Relaxed point defects in LiSiSe2 (P-1)

Each is one defect in a periodic cell, named by the atoms that it adds and removes. Nearby atoms may have rearranged, and its site needn't be the most stable one. Unless it was free, the lattice is the bulk crystal's, which may come from another functional.

One Li vacancy (Li17Se36Si18, charge -1), relaxed in r2SCAN:
71
Lattice="0.5355 5.8227 -9.9778 9.8248 8.0326 -0.0067 10.607 -8.0423 0.0055" pbc="T T T"
Li 7.363 5.831 -9.944
Si 11.998 0.982 -9.432
Si 8.213 9.05 -9.436
Si 15.006 9.041 -9.443
Se 8.25 3.191 -9.302
Se 15.024 3.209 -9.3
Se 11.234 11.296 -9.283
Se 13.405 -0.839 -8.979
Se 9.648 7.249 -8.994
Se 16.403 7.206 -9.008
Li 8.94 0.678 -8.241
Li 11.927 8.767 -8.239
Li 15.76 0.656 -8.122
Se 10.086 -1.752 -7.459
Se 6.346 6.205 -7.524
Se 13.112 6.251 -7.476
Se 4.594 2.095 -7.428
Se 11.34 2.059 -7.448
Se 7.596 10.129 -7.429
Si 12.22 -1.309 -7.014
Si 8.426 6.723 -7.048
Si 15.231 6.722 -7.044
Li 13.79 3.644 -6.87
Li 7.02 3.703 -6.836
Li 10.084 11.753 -6.832
Si 5.775 0.705 -5.977
Si 12.581 0.724 -5.966
Se 2.744 4.976 -6.023
Se 16.429 5.034 -5.991
Se 9.666 5.056 -5.99
Si 8.784 8.743 -5.976
Se 7.907 1.276 -5.807
Se 14.659 1.406 -5.763
Se 10.922 9.342 -5.81
Li 9.005 -1.112 -4.986
Li 11.962 6.921 -5
Se 10.052 -3.527 -4.172
Se 6.315 4.41 -4.221
Se 13.066 4.535 -4.175
Si 12.189 -2.928 -4.01
Se 4.544 0.778 -3.994
Se 11.309 0.759 -3.999
Se 18.226 0.835 -3.965
Si 8.394 5.092 -4.023
Si 15.198 5.106 -4.007
Li 10.893 -5.937 -3.15
Li 13.946 2.11 -3.147
Li 7.182 2.166 -3.114
Si 8.75 7.124 -2.971
Si 5.74 -0.91 -2.938
Si 12.543 -0.908 -2.937
Se 13.371 -4.316 -2.555
Se 16.375 3.718 -2.552
Se 7.859 -0.441 -2.506
Se 14.623 -0.393 -2.461
Se 9.626 3.761 -2.532
Se 10.884 7.564 -2.524
Li 5.218 5.164 -1.863
Li 9.045 -2.956 -1.743
Li 12.031 5.133 -1.741
Se 4.568 -1.397 -0.975
Se 11.328 -1.439 -0.99
Se 7.569 6.645 -1.007
Se 9.744 -5.482 -0.698
Se 5.949 2.601 -0.685
Se 12.723 2.619 -0.679
Si 5.966 -3.23 -0.537
Si 12.758 -3.242 -0.545
Si 8.976 4.828 -0.541
Li 0.004 0 -0.001
Li 13.609 -0.022 -0.038

One Si vacancy (Li18Se36Si17, charge +2), loosely relaxed in r2SCAN:
71
Lattice="0.5355 5.8227 -9.9778 9.8248 8.0326 -0.0067 10.607 -8.0423 0.0055" pbc="T T T"
Li 7.336 5.867 -9.953
Si 8.127 9.03 -9.457
Si 11.95 0.979 -9.45
Se 15.044 3.162 -9.367
Si 14.975 8.988 -9.446
Se 8.177 3.273 -9.289
Se 11.131 11.29 -9.269
Se 13.342 -0.84 -8.978
Se 16.363 7.139 -9.03
Se 9.57 7.231 -9.002
Li 11.76 8.881 -8.283
Li 8.922 0.724 -8.221
Li 15.724 0.681 -8.216
Se 10.036 -1.717 -7.455
Se 4.522 2.028 -7.452
Se 11.315 2.094 -7.463
Se 6.262 6.278 -7.459
Se 7.488 10.127 -7.462
Li 13.709 3.407 -7.23
Si 12.182 -1.289 -7.007
Se 13.272 5.956 -6.965
Si 15.358 6.708 -6.984
Si 8.392 6.753 -7.037
Li 6.95 3.732 -6.834
Li 9.916 11.781 -6.849
Si 5.807 0.736 -5.996
Se 2.762 5.034 -6.017
Se 9.625 5.078 -5.993
Si 8.703 8.787 -5.996
Si 12.485 0.75 -5.944
Se 16.86 5.263 -5.912
Se 7.899 1.402 -5.782
Se 10.826 9.444 -5.835
Se 14.569 1.503 -5.693
Li 9.063 -0.996 -4.971
Li 5.176 6.891 -4.997
Li 11.744 7.187 -5.048
Se 10.025 -3.533 -4.178
Se 6.242 4.473 -4.221
Se 15.205 5.036 -4.157
Si 12.158 -2.965 -4.02
Se 4.52 0.696 -4.028
Se 11.266 0.759 -3.955
Se 18.115 0.787 -3.989
Si 8.362 5.1 -4.027
Li 10.915 -5.902 -3.121
Li 7.154 2.165 -3.109
Si 12.496 -0.951 -2.956
Li 14.137 1.878 -2.993
Si 8.696 7.117 -2.97
Si 5.727 -0.905 -2.937
Se 13.337 -4.365 -2.581
Se 14.65 -0.555 -2.554
Se 16.404 3.708 -2.553
Se 10.851 7.538 -2.572
Se 7.827 -0.519 -2.524
Se 9.558 3.738 -2.548
Li 5.215 5 -1.801
Li 9.117 -2.943 -1.713
Li 11.759 5.125 -1.542
Se 4.449 -1.543 -1.132
Se 11.362 -1.416 -0.963
Se 7.513 6.661 -1.01
Se 9.676 -5.466 -0.706
Se 5.888 2.521 -0.72
Se 12.722 2.555 -0.733
Si 12.738 -3.28 -0.583
Si 8.879 4.821 -0.554
Si 5.939 -3.243 -0.508
Li 13.693 -0.125 -0.08
Li 20.36 0.001 -0.011

One Si vacancy (Li18Se36Si17, charge -2), relaxed in r2SCAN:
71
Lattice="0.5355 5.8227 -9.9778 9.8248 8.0326 -0.0067 10.607 -8.0423 0.0055" pbc="T T T"
Li 6.975 5.461 -9.977
Si 11.977 1.038 -9.444
Se 7.533 2.735 -9.39
Si 8.211 9.011 -9.444
Se 15.029 3.258 -9.269
Si 15.571 9.393 -9.313
Se 11.243 11.244 -9.3
Se 13.369 -0.8 -9.004
Se 9.603 7.178 -9.015
Se 16.546 7.252 -8.969
Li 15.727 0.699 -8.264
Li 12.221 8.845 -8.295
Li 8.905 0.693 -8.172
Se 13.155 6.377 -7.555
Se 10.103 -1.809 -7.457
Se 6.31 6.241 -7.465
Se 11.346 2.094 -7.439
Se 4.646 2.175 -7.368
Se 7.6 10.095 -7.433
Si 8.442 6.696 -7.057
Si 15.29 6.814 -7.075
Si 12.209 -1.298 -7.032
Li 6.979 3.614 -6.878
Li 13.871 3.805 -6.781
Li 10.018 11.704 -6.846
Si 12.549 0.724 -5.979
Se 9.585 4.961 -6.023
Se 2.828 5.072 -5.976
Se 16.412 5.134 -6.004
Si 8.802 8.709 -5.991
Si 5.78 0.754 -5.939
Se 14.677 1.303 -5.835
Se 10.918 9.339 -5.795
Se 7.931 1.28 -5.683
Li 5.197 6.929 -4.994
Li 12.186 7.002 -4.952
Li 8.764 -1.235 -4.889
Se 13.04 4.522 -4.269
Se 10.076 -3.574 -4.186
Se 6.252 4.472 -4.179
Si 12.18 -2.924 -3.989
Se 18.149 0.693 -4.023
Se 4.547 0.758 -4.017
Se 11.349 0.791 -3.981
Si 8.391 5.032 -4.009
Si 15.215 5.021 -3.95
Li 10.921 -5.913 -3.101
Li 7.088 1.979 -3.072
Li 14.211 2.246 -3.131
Se 16.442 3.445 -3.001
Si 8.748 7.062 -2.978
Si 12.543 -0.898 -2.94
Si 5.564 -1.002 -2.784
Se 13.378 -4.286 -2.516
Se 14.676 -0.439 -2.533
Se 9.582 3.668 -2.545
Se 10.84 7.59 -2.518
Se 7.751 -0.583 -2.371
Li 8.318 -3.178 -1.743
Li 5.249 5.089 -1.721
Li 12.345 5.29 -1.702
Se 11.388 -1.329 -0.971
Se 4.223 -0.958 -1.025
Se 7.576 6.594 -0.999
Se 9.707 -5.427 -0.675
Se 5.922 2.613 -0.674
Se 13.326 3.044 -0.69
Si 8.99 4.772 -0.551
Si 12.758 -3.17 -0.524
Li 20.419 -0.006 -0.015
Li 13.765 0.199 -0.033

One Si vacancy (Li18Se36Si17, charge -4), loosely relaxed in r2SCAN:
71
Lattice="0.5355 5.8227 -9.9778 9.8248 8.0326 -0.0067 10.607 -8.0423 0.0055" pbc="T T T"
Li 11.135 -2.214 -9.945
Li 7.284 5.194 -9.947
Si 15.468 9.503 -9.94
Si 11.889 1.019 -9.397
Si 8.207 9.023 -9.433
Se 14.955 3.201 -9.251
Se 11.252 11.278 -9.264
Se 8.581 3.308 -9.073
Se 16.543 7.168 -9.06
Se 13.353 -0.797 -8.984
Se 9.553 7.168 -9.016
Li 12.43 8.863 -8.356
Li 15.71 0.683 -8.263
Li 8.667 0.939 -8.311
Se 13.163 6.356 -7.547
Se 10.107 -1.821 -7.424
Se 11.317 2.06 -7.369
Se 4.713 2.258 -7.428
Se 6.268 6.267 -7.425
Se 7.604 10.109 -7.422
Si 15.327 6.836 -7.174
Li 7.084 3.522 -7.121
Si 8.408 6.675 -7.057
Si 12.212 -1.319 -6.998
Li 13.866 3.803 -6.806
Li 10.048 11.714 -6.816
Si 12.583 0.706 -5.968
Si 5.736 0.793 -6.047
Se 2.813 5.025 -5.96
Se 16.413 5.117 -5.998
Si 8.798 8.693 -5.997
Se 9.602 5.032 -5.934
Se 14.717 1.288 -5.81
Se 10.911 9.327 -5.798
Se 7.893 1.289 -5.7
Li 8.698 -1.225 -4.974
Li 5.214 6.928 -4.978
Li 12.188 6.992 -5.013
Se 13.032 4.507 -4.3
Se 10.051 -3.581 -4.17
Se 4.495 0.698 -4.051
Se 6.252 4.52 -4.116
Si 12.158 -2.939 -3.979
Se 18.167 0.73 -4
Se 11.383 0.789 -3.969
Si 15.202 5.007 -3.958
Si 8.385 5.091 -3.957
Li 7.011 1.975 -3.159
Li 10.907 -5.915 -3.096
Li 14 2.228 -3.071
Si 12.542 -0.919 -2.922
Si 8.758 7.105 -2.92
Si 5.571 -1.027 -2.82
Se 16.283 3.493 -2.721
Se 13.327 -4.309 -2.49
Se 7.743 -0.546 -2.486
Se 14.682 -0.494 -2.528
Se 9.597 3.726 -2.518
Se 10.867 7.599 -2.498
Li 5.224 5.11 -1.679
Li 12.29 5.095 -1.74
Li 8.33 -3.059 -1.476
Se 11.339 -1.353 -0.991
Se 4.385 -1.283 -0.948
Se 7.593 6.637 -0.935
Se 12.883 2.73 -0.779
Se 9.685 -5.539 -0.67
Se 5.918 2.662 -0.684
Si 12.67 -3.199 -0.499
Si 9 4.797 -0.51
Li 13.708 0.366 -0.054

One Si vacancy (Li18Se36Si17, charge +1, atomic moments summing to 0.6 μB), loosely relaxed in r2SCAN:
71
Lattice="0.5355 5.8227 -9.9778 9.8248 8.0326 -0.0067 10.607 -8.0423 0.0055" pbc="T T T"
Li 14.113 5.757 -9.97
Li 20.93 5.825 -9.965
Si 8.137 9.019 -9.46
Si 11.99 0.988 -9.431
Se 15.05 3.191 -9.36
Si 14.95 9.045 -9.435
Se 11.141 11.275 -9.251
Se 8.17 3.296 -9.236
Se 16.347 7.202 -9.053
Se 13.407 -0.812 -8.956
Se 9.561 7.208 -9.008
Li 11.825 8.784 -8.278
Li 15.722 0.72 -8.178
Li 8.895 0.762 -8.248
Se 7.515 10.116 -7.459
Se 10.09 -1.709 -7.448
Se 4.479 2.062 -7.43
Se 11.344 2.103 -7.45
Se 6.251 6.301 -7.439
Se 13.134 6.1 -7.278
Li 13.709 3.513 -7.204
Si 15.258 6.731 -7.068
Si 12.222 -1.265 -6.999
Si 8.393 6.735 -7.036
Li 6.947 3.715 -6.84
Li 9.927 11.796 -6.838
Si 5.738 0.722 -6.007
Se 9.595 5.035 -6.001
Se 2.783 5.052 -5.993
Se 16.654 5.195 -6.037
Si 8.729 8.766 -5.997
Si 12.512 0.77 -5.924
Se 7.849 1.351 -5.798
Se 10.844 9.435 -5.839
Se 14.586 1.545 -5.674
Li 8.991 -1.073 -5.015
Li 15.788 -1.117 -4.969
Li 11.953 7.264 -5.048
Se 10.016 -3.559 -4.198
Se 6.242 4.471 -4.201
Se 15.097 5.085 -4.247
Si 12.141 -2.957 -4.017
Se 4.522 0.704 -4.008
Se 11.252 0.754 -3.965
Se 18.145 0.777 -3.989
Si 8.366 5.088 -4.021
Li 10.907 -5.897 -3.109
Li 7.128 2.101 -3.135
Si 5.729 -1.002 -3.017
Si 12.482 -0.939 -2.955
Si 8.724 7.106 -2.97
Li 14.329 1.96 -2.868
Se 13.33 -4.352 -2.576
Se 7.824 -0.561 -2.571
Se 10.873 7.539 -2.566
Se 14.633 -0.545 -2.543
Se 9.575 3.737 -2.545
Se 16.52 3.495 -2.295
Li 5.211 5.03 -1.792
Li 8.985 -3.036 -1.72
Li 11.817 5.149 -1.514
Se 4.492 -1.578 -1.166
Se 11.339 -1.425 -0.975
Se 7.536 6.657 -1.008
Se 9.717 -5.476 -0.669
Se 5.89 2.525 -0.717
Se 12.711 2.602 -0.749
Si 12.746 -3.258 -0.577
Si 5.98 -3.299 -0.508
Si 8.898 4.812 -0.549
Li 6.752 -0.018 -0.009

One Si vacancy (Li18Se36Si17, charge -1, atomic moments summing to 0.6 μB), relaxed in r2SCAN:
71
Lattice="0.5355 5.8227 -9.9778 9.8248 8.0326 -0.0067 10.607 -8.0423 0.0055" pbc="T T T"
Li 6.999 5.603 -9.961
Se 7.474 2.715 -9.473
Si 8.198 9.008 -9.453
Si 11.992 1.042 -9.441
Se 15.05 3.252 -9.278
Si 15.545 9.348 -9.295
Se 11.237 11.249 -9.303
Se 13.383 -0.796 -9.001
Se 9.594 7.179 -9.019
Se 16.545 7.219 -8.939
Li 15.722 0.713 -8.259
Li 12.175 8.85 -8.276
Li 8.937 0.646 -8.192
Se 13.152 6.357 -7.553
Se 10.108 -1.788 -7.456
Se 6.299 6.245 -7.455
Se 11.357 2.107 -7.438
Se 7.589 10.099 -7.445
Se 4.648 2.142 -7.338
Si 8.433 6.707 -7.057
Si 12.221 -1.286 -7.031
Si 15.28 6.788 -7.049
Li 10.013 11.716 -6.86
Li 6.945 3.647 -6.848
Li 13.85 3.768 -6.835
Si 12.56 0.739 -5.976
Se 9.586 4.982 -6.023
Se 2.825 5.074 -5.982
Se 16.426 5.114 -5.964
Si 8.792 8.726 -5.997
Si 5.796 0.724 -5.918
Se 14.691 1.327 -5.821
Se 10.909 9.359 -5.801
Se 7.938 1.294 -5.703
Li 5.183 6.923 -4.989
Li 12.134 7.009 -4.977
Li 8.845 -1.2 -4.924
Se 13.037 4.522 -4.266
Se 10.071 -3.555 -4.191
Se 6.252 4.459 -4.179
Si 12.186 -2.918 -3.994
Se 4.542 0.698 -3.992
Se 18.131 0.712 -4.03
Se 11.36 0.808 -3.978
Si 8.386 5.046 -4.017
Si 15.198 4.986 -3.952
Li 10.936 -5.899 -3.108
Li 7.13 2.027 -3.063
Li 14.168 2.172 -3.15
Si 8.729 7.08 -2.976
Si 12.544 -0.893 -2.941
Se 16.412 3.443 -2.899
Si 5.599 -1.01 -2.753
Se 13.378 -4.286 -2.527
Se 14.68 -0.442 -2.533
Se 9.581 3.692 -2.546
Se 10.831 7.597 -2.536
Se 7.773 -0.586 -2.377
Li 8.515 -3.197 -1.81
Li 5.24 5.09 -1.738
Li 12.231 5.307 -1.703
Se 11.398 -1.335 -0.969
Se 4.259 -1.023 -0.986
Se 7.565 6.605 -1
Se 9.72 -5.423 -0.676
Se 5.912 2.589 -0.687
Se 13.317 3.047 -0.698
Si 12.772 -3.174 -0.529
Si 8.976 4.781 -0.549
Li 20.418 -0.002 -0.012
Li 13.763 0.152 -0.031

One Si vacancy (Li18Se36Si17, charge -3, atomic moments summing to 0.5 μB), loosely relaxed in r2SCAN:
71
Lattice="0.5355 5.8227 -9.9778 9.8248 8.0326 -0.0067 10.607 -8.0423 0.0055" pbc="T T T"
Li 7.073 5.197 -9.921
Si 15.61 9.533 -9.578
Si 8.212 9.011 -9.461
Si 11.967 1.02 -9.446
Se 15.032 3.218 -9.259
Se 11.228 11.295 -9.275
Se 7.852 2.846 -9.187
Se 13.374 -0.812 -8.998
Se 9.592 7.177 -9.011
Se 16.542 7.283 -9.037
Li 12.345 8.841 -8.383
Li 15.729 0.701 -8.272
Li 8.859 0.703 -8.133
Se 6.289 6.27 -7.462
Se 13.177 6.358 -7.545
Se 10.095 -1.787 -7.441
Se 11.351 2.081 -7.433
Se 4.707 2.204 -7.434
Se 7.604 10.1 -7.448
Si 8.424 6.702 -7.06
Si 15.325 6.837 -7.139
Si 12.207 -1.294 -7.024
Li 7.006 3.592 -6.868
Li 13.888 3.822 -6.805
Li 10.019 11.712 -6.842
Si 12.576 0.728 -5.979
Si 5.772 0.774 -5.99
Se 9.581 4.979 -6.016
Se 2.806 5.06 -5.976
Se 16.431 5.151 -5.991
Si 8.802 8.716 -5.997
Se 14.704 1.305 -5.832
Se 10.916 9.349 -5.798
Se 7.925 1.269 -5.641
Li 5.197 6.932 -5
Li 12.228 7.015 -4.983
Li 8.696 -1.249 -4.887
Se 13.038 4.525 -4.306
Se 10.056 -3.569 -4.172
Se 6.255 4.481 -4.174
Si 12.162 -2.922 -3.987
Se 4.514 0.739 -4.044
Se 18.153 0.723 -4.022
Se 11.389 0.816 -3.974
Si 8.389 5.058 -4.008
Si 15.207 5.017 -3.946
Li 10.935 -5.926 -3.115
Li 7.073 1.96 -3.097
Li 14.036 2.275 -3.035
Si 8.75 7.085 -2.975
Si 12.553 -0.899 -2.937
Si 5.561 -1.009 -2.803
Se 16.333 3.472 -2.82
Se 13.361 -4.286 -2.517
Se 14.69 -0.473 -2.54
Se 9.6 3.71 -2.545
Se 10.852 7.58 -2.525
Se 7.739 -0.576 -2.385
Li 5.241 5.098 -1.715
Li 12.323 5.126 -1.732
Li 8.301 -3.138 -1.589
Se 11.396 -1.339 -0.973
Se 4.269 -1.116 -1.004
Se 7.575 6.607 -0.998
Se 9.727 -5.479 -0.697
Se 5.926 2.636 -0.702
Se 13.021 2.84 -0.699
Si 12.754 -3.183 -0.511
Si 9 4.79 -0.54
Li 13.694 0.42 -0.074
Li 9.819 8.033 -0.018

One Se vacancy (Li18Se35Si18, charge +2), relaxed in r2SCAN:
71
Lattice="0.5355 5.8227 -9.9778 9.8248 8.0326 -0.0067 10.607 -8.0423 0.0055" pbc="T T T"
Li 7.315 5.8 -9.939
Li 10.531 13.627 -9.948
Si 15.018 9.045 -9.438
Si 8.135 9.108 -9.419
Se 8.262 3.214 -9.282
Se 11.242 11.205 -9.292
Si 12.239 0.97 -9.17
Se 9.518 7.239 -9.057
Se 16.455 7.237 -9
Se 2.91 7.15 -8.921
Li 11.912 8.686 -8.304
Li 8.826 0.817 -8.058
Li 5.302 8.476 -8.043
Se 10.127 -1.687 -7.584
Se 13.19 6.089 -7.575
Se 4.548 2.067 -7.438
Se 6.315 6.194 -7.443
Se 7.577 10.154 -7.395
Se 11.458 2.088 -7.336
Si 8.439 6.715 -7.053
Si 15.263 6.701 -7.055
Si 12.24 -1.338 -7.006
Li 7.01 3.637 -6.869
Li 9.993 11.69 -6.929
Li 13.766 3.756 -6.478
Se 2.779 4.944 -6.073
Si 5.716 0.697 -5.969
Se 9.671 5.049 -5.997
Se 16.466 5.044 -5.959
Si 8.776 8.736 -5.994
Si 12.634 0.666 -5.895
Se 10.923 9.296 -5.863
Se 14.756 1.326 -5.782
Se 7.84 1.322 -5.731
Li 8.897 -1.09 -5.021
Li 11.97 6.884 -5.013
Li 5.335 6.994 -4.919
Se 10.027 -3.518 -4.239
Se 6.295 4.515 -4.237
Si 12.169 -2.961 -4.124
Se 13.1 4.522 -4.124
Se 4.461 0.768 -4.006
Se 18.194 0.794 -3.98
Si 8.432 5.106 -4.015
Si 15.235 5.141 -3.973
Se 11.416 0.773 -3.934
Li 0.438 2.007 -3.419
Li 14.006 2.14 -3.077
Li 7.054 2.21 -3.087
Si 12.567 -0.987 -2.964
Si 5.692 -0.862 -2.909
Si 8.767 7.128 -2.946
Se 2.721 3.656 -2.687
Se 7.792 -0.297 -2.465
Se 9.57 3.711 -2.541
Se 16.437 3.772 -2.525
Se 10.887 7.614 -2.497
Se 14.676 -0.554 -2.403
Li 5.373 5.135 -1.922
Li 8.841 -2.609 -1.844
Li 12.041 5.147 -1.716
Si 11.91 -3.663 -1.068
Se 11.323 -1.453 -1.026
Se 7.585 6.667 -0.988
Se 4.545 -1.385 -0.942
Se 10.07 -5.104 -0.824
Se 12.751 2.605 -0.711
Se 5.733 2.833 -0.567
Si 8.955 4.812 -0.555
Si 5.964 -3.206 -0.515
Li 13.58 0.242 -0.089

One Se vacancy (Li18Se35Si18, charge -2), loosely relaxed in r2SCAN:
71
Lattice="0.5355 5.8227 -9.9778 9.8248 8.0326 -0.0067 10.607 -8.0423 0.0055" pbc="T T T"
Li 11.129 -2.197 -9.962
Li 14.167 5.946 -9.895
Si 11.992 1.029 -9.42
Si 8.183 9.068 -9.427
Si 14.987 9.084 -9.435
Se 15.033 3.254 -9.274
Se 11.228 11.298 -9.277
Se 8.171 3.307 -9.223
Se 16.435 7.336 -9.129
Se 13.398 -0.802 -8.979
Se 9.578 7.24 -8.978
Li 8.779 0.77 -8.271
Li 15.726 0.745 -8.217
Li 12.067 8.666 -8.168
Se 13.184 6.309 -7.469
Se 10.094 -1.761 -7.432
Se 4.571 1.989 -7.381
Se 11.381 2.103 -7.417
Se 6.271 6.297 -7.443
Se 7.562 10.161 -7.42
Si 15.514 6.312 -7.079
Si 12.214 -1.289 -7.017
Si 8.4 6.745 -7.022
Li 6.907 3.585 -6.86
Li 10.014 11.729 -6.858
Li 13.687 3.868 -6.719
Si 5.795 0.427 -6.102
Si 12.579 0.735 -5.966
Se 2.813 5.059 -5.978
Se 9.605 5.062 -5.973
Si 8.754 8.771 -5.968
Se 7.874 1.299 -5.827
Se 14.693 1.349 -5.78
Se 10.874 9.377 -5.773
Li 15.788 -1.075 -4.972
Li 12.269 6.87 -5.021
Li 9.143 -0.861 -4.869
Si 15.439 4.86 -4.346
Se 10.053 -3.522 -4.188
Se 6.251 4.51 -4.178
Se 4.589 0.608 -4.085
Se 13.12 4.505 -4.145
Si 12.178 -2.932 -3.99
Se 11.325 0.765 -3.989
Se 18.124 0.792 -3.977
Si 8.379 5.114 -3.991
Li 7.016 1.962 -3.264
Li 10.915 -5.887 -3.103
Si 5.762 -1.173 -3.112
Li 14.036 2.31 -3.014
Si 12.54 -0.913 -2.932
Si 8.728 7.141 -2.938
Se 13.369 -4.31 -2.532
Se 7.853 -0.502 -2.534
Se 14.657 -0.431 -2.521
Se 9.572 3.755 -2.531
Se 10.838 7.63 -2.504
Se 16.4 3.727 -2.412
Li 12.159 5.097 -1.777
Li 8.873 -2.908 -1.739
Li 5.219 5.126 -1.733
Se 4.561 -1.378 -1.087
Se 11.365 -1.387 -0.976
Se 7.55 6.654 -0.972
Se 9.721 -5.415 -0.659
Se 5.923 2.61 -0.684
Se 12.7 2.617 -0.689
Si 5.903 -3.177 -0.499
Si 12.774 -3.203 -0.52
Si 8.97 4.835 -0.528
Li 6.766 -0.031 -0.087

One Se vacancy (Li18Se35Si18, charge +1, atomic moments summing to 0.5 μB), loosely relaxed in r2SCAN:
71
Lattice="0.5355 5.8227 -9.9778 9.8248 8.0326 -0.0067 10.607 -8.0423 0.0055" pbc="T T T"
Li 10.454 13.741 -9.976
Li 7.374 5.766 -9.942
Si 8.152 9.108 -9.41
Si 15.051 9.061 -9.442
Si 12.02 0.882 -9.321
Se 8.313 3.227 -9.313
Se 11.251 11.239 -9.301
Se 9.545 7.247 -9.046
Se 16.455 7.232 -8.997
Se 2.878 7.165 -8.949
Li 11.927 8.728 -8.286
Li 8.93 0.716 -8.189
Li 5.241 8.44 -8.093
Se 13.192 6.134 -7.547
Se 6.34 6.19 -7.451
Se 10.147 -1.783 -7.446
Se 4.581 2.09 -7.442
Se 11.423 2.053 -7.394
Se 7.582 10.152 -7.392
Si 12.272 -1.343 -6.999
Si 8.457 6.724 -7.047
Si 15.273 6.723 -7.045
Li 7.062 3.629 -6.882
Li 10.058 11.705 -6.899
Li 13.67 3.739 -6.528
Si 5.755 0.719 -5.972
Se 2.826 4.981 -5.992
Se 9.683 5.047 -5.995
Se 16.492 5.072 -5.96
Si 8.785 8.746 -5.985
Si 12.631 0.688 -5.948
Se 14.759 1.363 -5.857
Se 7.888 1.311 -5.781
Se 10.921 9.331 -5.824
Li 8.92 -1.118 -5.034
Li 11.961 6.883 -5.021
Li 15.926 -1.009 -4.905
Se 10.041 -3.488 -4.181
Se 6.303 4.49 -4.248
Se 13.12 4.528 -4.134
Si 12.194 -2.92 -4.045
Se 4.501 0.802 -4.002
Se 11.47 0.836 -3.959
Se 18.181 0.766 -3.986
Si 8.435 5.089 -4.014
Si 15.254 5.149 -3.982
Li 0.413 2.049 -3.271
Li 13.985 2.115 -3.125
Li 7.073 2.199 -3.082
Si 5.717 -0.852 -2.919
Si 12.584 -0.918 -2.916
Si 8.771 7.109 -2.949
Se 13.218 -4.366 -2.552
Se 14.738 -0.516 -2.457
Se 7.822 -0.308 -2.477
Se 9.577 3.698 -2.536
Se 16.462 3.781 -2.54
Se 10.901 7.568 -2.54
Li 8.88 -2.66 -1.855
Li 5.309 5.119 -1.944
Li 12.047 5.15 -1.719
Si 11.528 -3.581 -1.157
Se 7.584 6.641 -0.996
Se 4.572 -1.382 -0.95
Se 11.45 -1.182 -0.936
Se 12.779 2.635 -0.709
Se 9.744 -5.681 -0.602
Se 5.765 2.823 -0.575
Si 6.005 -3.199 -0.528
Si 8.968 4.811 -0.549
Li 13.593 0.246 -0.107

One Se vacancy (Li18Se35Si18, charge -1, atomic moments summing to 0.5 μB), relaxed in r2SCAN:
71
Lattice="0.5355 5.8227 -9.9778 9.8248 8.0326 -0.0067 10.607 -8.0423 0.0055" pbc="T T T"
Li 11.143 -2.216 -9.965
Li 14.171 5.865 -9.896
Si 11.982 1.011 -9.433
Si 15.053 8.983 -9.44
Si 8.193 9.054 -9.434
Se 8.201 3.235 -9.298
Se 15.02 3.239 -9.264
Se 11.244 11.272 -9.29
Se 13.399 -0.81 -8.987
Se 9.591 7.225 -8.991
Se 16.42 7.171 -8.951
Li 8.828 0.712 -8.257
Li 15.733 0.728 -8.222
Li 12.018 8.728 -8.205
Se 6.287 6.277 -7.456
Se 10.103 -1.757 -7.429
Se 4.599 2.014 -7.434
Se 11.364 2.086 -7.425
Se 13.123 6.291 -7.43
Se 7.575 10.15 -7.427
Si 12.229 -1.294 -7.02
Si 8.416 6.735 -7.032
Li 6.955 3.634 -6.881
Si 15.333 6.449 -6.871
Li 10.026 11.729 -6.863
Li 13.616 3.761 -6.8
Si 5.763 0.572 -6
Si 12.583 0.732 -5.97
Se 9.606 5.037 -5.993
Se 2.829 5.056 -5.981
Si 8.769 8.761 -5.977
Se 7.871 1.32 -5.801
Se 14.697 1.366 -5.786
Se 10.892 9.374 -5.784
Li 15.797 -1.082 -4.978
Li 12.127 6.938 -4.983
Li 9.185 -0.859 -4.863
Si 15.29 5.081 -4.341
Se 10.067 -3.51 -4.189
Se 6.264 4.508 -4.178
Se 13.079 4.519 -4.198
Si 12.197 -2.923 -3.992
Se 4.547 0.763 -3.998
Se 11.339 0.775 -3.987
Se 18.147 0.781 -3.986
Si 8.393 5.105 -4.003
Li 7.049 2.052 -3.197
Li 10.931 -5.892 -3.11
Li 14.061 2.268 -3.073
Si 5.721 -1.024 -3.046
Si 12.559 -0.905 -2.93
Si 8.745 7.129 -2.947
Se 16.398 3.761 -2.613
Se 13.378 -4.304 -2.53
Se 7.831 -0.465 -2.523
Se 14.678 -0.43 -2.517
Se 9.593 3.742 -2.542
Se 10.859 7.615 -2.51
Li 8.942 -2.926 -1.771
Li 12.101 5.086 -1.758
Li 5.227 5.124 -1.733
Se 4.553 -1.446 -1.051
Se 11.369 -1.383 -0.978
Se 7.569 6.645 -0.98
Se 9.716 -5.447 -0.677
Se 5.926 2.6 -0.682
Se 12.758 2.562 -0.694
Si 5.952 -3.266 -0.583
Si 12.763 -3.211 -0.524
Si 8.977 4.819 -0.541
Li 6.77 -0.037 -0.043
